Relaxed structures from a DFT study of BH3 adsorbed on Mo(110) precovered with 6.2 Br per nm²

They can include metastable forms and reference structures, such as a clean host or a free molecule. Learned potentials proposed many of the starting structures, and made any amorphous part.

A slab (BBr7H3Mo64), relaxed in rev-vdW-DF2 with the first 32 atoms held:
75
Lattice="10.9074 0 0 -3.6358 10.2836 0 0 0 22.5" pbc="T T F"
Mo 0 0 6
Mo 2.727 0 6
Mo 5.454 0 6
Mo 8.181 0 6
Mo -0.909 2.571 6
Mo 1.818 2.571 6
Mo 4.545 2.571 6
Mo 7.272 2.571 6
Mo -1.818 5.142 6
Mo 0.909 5.142 6
Mo 3.636 5.142 6
Mo 6.363 5.142 6
Mo -2.727 7.713 6
Mo 0 7.713 6
Mo 2.727 7.713 6
Mo 5.454 7.713 6
Mo 0.909 1.285 8.226
Mo 3.636 1.285 8.226
Mo 6.363 1.285 8.226
Mo 9.089 1.285 8.226
Mo 0 3.856 8.226
Mo 2.727 3.856 8.226
Mo 5.454 3.856 8.226
Mo 8.181 3.856 8.226
Mo -0.909 6.427 8.226
Mo 1.818 6.427 8.226
Mo 4.545 6.427 8.226
Mo 7.272 6.427 8.226
Mo -1.818 8.998 8.226
Mo 0.909 8.998 8.226
Mo 3.636 8.998 8.226
Mo 6.363 8.998 8.226
Mo -0.9 2.563 10.446
Mo 6.378 5.126 10.444
Mo 2.749 7.704 10.438
Mo -0.894 10.273 10.447
Mo 0.002 0.004 10.474
Mo 8.162 0.013 10.455
Mo 1.825 2.568 10.481
Mo 4.53 2.578 10.455
Mo 7.271 2.568 10.474
Mo 3.63 5.137 10.478
Mo 9.079 5.135 10.461
Mo 0.894 5.158 10.461
Mo 0.012 7.714 10.475
Mo 5.455 7.714 10.469
Mo 8.165 7.724 10.451
Mo 1.817 10.281 10.48
Mo 6.32 1.32 12.541
Mo 4.604 6.386 12.541
Mo 6.316 9.039 12.537
Mo 0.966 1.244 12.57
Mo 8.217 3.832 12.563
Mo 2.667 3.901 12.567
Mo -0.964 6.422 12.565
Mo 0.972 8.944 12.56
Mo 3.613 1.279 12.743
Mo 9.104 1.312 12.747
Mo -0.022 3.84 12.698
Mo 5.453 3.865 12.737
Mo 7.263 6.419 12.743
Mo -1.815 9.01 12.74
Mo 1.807 6.428 12.783
Mo 3.623 8.981 12.753
B 0.206 5.647 14.361
H -0.89 6.344 14.452
H 1.126 6.516 14.555
Br 7.414 0.546 14.768
Br -0.151 2.051 14.785
Br 3.788 3.098 14.776
Br 7.138 4.593 14.802
Br 3.681 7.182 14.815
Br 7.402 8.276 14.768
Br -0.124 9.716 14.785
H 0.217 4.941 15.34

A slab (BBr7H3Mo64), relaxed in rev-vdW-DF2 with the first 32 atoms held:
75
Lattice="10.9074 0 0 -3.6358 10.2836 0 0 0 22.5" pbc="T T F"
Mo 0 0 6
Mo 2.727 0 6
Mo 5.454 0 6
Mo 8.181 0 6
Mo -0.909 2.571 6
Mo 1.818 2.571 6
Mo 4.545 2.571 6
Mo 7.272 2.571 6
Mo -1.818 5.142 6
Mo 0.909 5.142 6
Mo 3.636 5.142 6
Mo 6.363 5.142 6
Mo -2.727 7.713 6
Mo 0 7.713 6
Mo 2.727 7.713 6
Mo 5.454 7.713 6
Mo 0.909 1.285 8.226
Mo 3.636 1.285 8.226
Mo 6.363 1.285 8.226
Mo 9.089 1.285 8.226
Mo 0 3.856 8.226
Mo 2.727 3.856 8.226
Mo 5.454 3.856 8.226
Mo 8.181 3.856 8.226
Mo -0.909 6.427 8.226
Mo 1.818 6.427 8.226
Mo 4.545 6.427 8.226
Mo 7.272 6.427 8.226
Mo -1.818 8.998 8.226
Mo 0.909 8.998 8.226
Mo 3.636 8.998 8.226
Mo 6.363 8.998 8.226
Mo 1.806 2.58 10.437
Mo 7.288 2.56 10.444
Mo 3.656 5.153 10.424
Mo 0.016 7.701 10.444
Mo 7.268 10.261 10.424
Mo 2.733 0.003 10.493
Mo 5.433 0.015 10.471
Mo 8.173 0.001 10.465
Mo 4.544 2.564 10.493
Mo 9.996 2.572 10.482
Mo 0.908 5.144 10.482
Mo 6.371 5.139 10.479
Mo 9.083 5.147 10.465
Mo -2.721 7.706 10.479
Mo 2.724 7.72 10.465
Mo 5.438 7.724 10.45
Mo 9.101 1.251 12.546
Mo 1.854 6.428 12.546
Mo 3.598 9.025 12.536
Mo 3.531 1.36 12.63
Mo 5.527 3.817 12.565
Mo -0.006 3.861 12.585
Mo 7.222 6.463 12.551
Mo -1.756 8.942 12.565
Mo 0.874 1.215 12.696
Mo 6.346 1.301 12.747
Mo 2.781 3.913 12.696
Mo 4.534 6.423 12.724
Mo 0.889 9.009 12.747
Mo 6.364 9.01 12.724
Mo 8.189 3.848 12.752
Mo -0.898 6.422 12.752
H 0.314 2.402 14.131
H 1.477 4.045 14.131
B 1.634 2.701 14.258
Br 4.723 0.516 14.794
Br 8.065 2.023 14.806
Br 4.418 4.609 14.777
Br 8.308 5.694 14.782
Br 0.781 7.147 14.806
Br 4.688 8.254 14.764
Br -2.873 9.724 14.777
H 1.878 2.528 15.424

A slab (Br7Mo64), relaxed in rev-vdW-DF2 with the first 32 atoms held:
71
Lattice="10.9074 0 0 -3.6358 10.2836 0 0 0 22.5" pbc="T T F"
Mo 0 0 6
Mo 2.727 0 6
Mo 5.454 0 6
Mo 8.181 0 6
Mo -0.909 2.571 6
Mo 1.818 2.571 6
Mo 4.545 2.571 6
Mo 7.272 2.571 6
Mo -1.818 5.142 6
Mo 0.909 5.142 6
Mo 3.636 5.142 6
Mo 6.363 5.142 6
Mo -2.727 7.713 6
Mo 0 7.713 6
Mo 2.727 7.713 6
Mo 5.454 7.713 6
Mo 0.909 1.285 8.226
Mo 3.636 1.285 8.226
Mo 6.363 1.285 8.226
Mo 9.089 1.285 8.226
Mo 0 3.856 8.226
Mo 2.727 3.856 8.226
Mo 5.454 3.856 8.226
Mo 8.181 3.856 8.226
Mo -0.909 6.427 8.226
Mo 1.818 6.427 8.226
Mo 4.545 6.427 8.226
Mo 7.272 6.427 8.226
Mo -1.818 8.998 8.226
Mo 0.909 8.998 8.226
Mo 3.636 8.998 8.226
Mo 6.363 8.998 8.226
Mo 0.895 5.151 10.409
Mo 8.166 0.01 10.452
Mo -0.897 2.57 10.45
Mo 1.828 2.564 10.479
Mo 4.532 2.58 10.453
Mo 7.273 2.574 10.475
Mo 3.645 5.135 10.479
Mo 6.377 5.13 10.453
Mo -1.822 5.157 10.471
Mo -0.015 7.711 10.471
Mo 2.731 7.702 10.45
Mo 5.457 7.712 10.481
Mo 8.167 7.723 10.47
Mo -3.634 10.281 10.481
Mo -0.893 10.274 10.453
Mo 1.816 10.282 10.475
Mo 6.319 1.317 12.547
Mo 2.638 3.92 12.54
Mo 0.957 1.234 12.57
Mo 8.224 3.845 12.563
Mo -0.837 6.377 12.562
Mo 4.609 6.4 12.57
Mo 0.934 8.962 12.562
Mo 6.306 9.039 12.571
Mo 3.631 1.281 12.738
Mo 9.098 1.292 12.738
Mo -0.039 3.852 12.659
Mo 5.457 3.863 12.738
Mo 7.266 6.431 12.742
Mo 1.809 6.465 12.659
Mo -1.824 9.002 12.742
Mo 3.632 8.988 12.738
Br 7.441 0.523 14.768
Br -0.13 2.2 14.773
Br 3.759 3.127 14.754
Br 7.136 4.585 14.801
Br 3.336 7.102 14.773
Br 7.416 8.253 14.784
Br -0.127 9.739 14.801
